Relaxed point defects in HfSi2O6 (C2/c)

Each is one defect in a periodic cell, named by the atoms that it adds and removes. Nearby atoms may have rearranged, and its site needn't be the most stable one. Unless it was free, the lattice is the bulk crystal's, which may come from another functional.

One interstitial Fe atom (FeHf8O48Si16, net moment 2 μB), relaxed in r2SCAN with the lattice free:
73
Lattice="-9.9055 0 0.0156 -1.7896 -9.1331 5.0448 0 18.2662 0" pbc="T T T"
O -1.465 4.642 0.204
O -6.43 9.184 0.2
O -1.476 13.624 0.198
O -6.362 -0.082 0.258
O -8.909 -0.648 0.736
O -3.943 3.972 0.693
O -8.894 8.562 0.734
O -3.971 13.105 0.726
O -8.786 2.352 0.797
O -3.833 6.832 0.998
O -8.864 11.474 1.13
O -3.898 16.023 1.084
Si -3.385 -0.724 1.21
Hf -10.312 1.03 1.166
Si -8.292 3.854 1.163
Hf -5.347 5.614 1.245
Si -3.354 8.354 1.174
Si -8.333 12.984 1.222
Si -7.373 -0.779 1.324
Si -2.393 3.851 1.276
Si -7.342 8.409 1.288
Hf -10.32 10.163 1.348
Si -2.435 12.987 1.336
Hf -5.38 14.748 1.253
O -1.863 2.341 1.368
O -6.829 6.89 1.414
O -6.894 -2.301 1.501
O -1.941 11.485 1.701
O -1.832 -0.571 1.764
O -6.756 3.972 1.772
O -1.818 8.485 1.762
O -6.784 13.105 1.805
O -4.365 9.051 2.24
O -4.297 0.051 2.299
O -9.251 4.491 2.3
O -9.262 13.775 2.295
O -2.368 -4.468 2.73
O -7.314 -0.007 2.735
O -2.36 4.54 2.731
O -7.219 9.103 2.745
O -4.862 -3.954 3.236
O -9.802 0.645 3.196
O -4.845 5.161 3.23
O -9.658 9.665 3.292
O -9.726 6.793 3.541
O -4.821 11.343 3.493
O -9.701 -2.226 3.576
O -4.766 2.274 3.617
Si -9.19 -3.742 3.721
Si -4.248 0.757 3.745
Si -9.222 5.283 3.715
Si -4.392 9.805 3.659
Hf -6.258 -5.611 3.771
Si -3.326 -3.742 3.822
Hf -11.211 -0.966 3.779
Si -8.269 0.757 3.798
Hf -6.258 3.535 3.771
Si -3.295 5.283 3.828
Hf -11.211 8.103 3.779
Fe -11.211 10.974 3.779
O -7.751 2.274 3.926
Si -8.125 9.805 3.884
O -7.696 -6.923 4.05
O -2.815 -2.226 3.967
O -2.79 6.793 4.002
O -7.654 -3.954 4.307
O -2.714 0.645 4.347
O -7.672 5.161 4.313
O -2.858 9.665 4.251
O -10.148 -4.468 4.813
O -5.202 -0.007 4.808
O -10.156 4.54 4.812
O -5.298 9.103 4.798
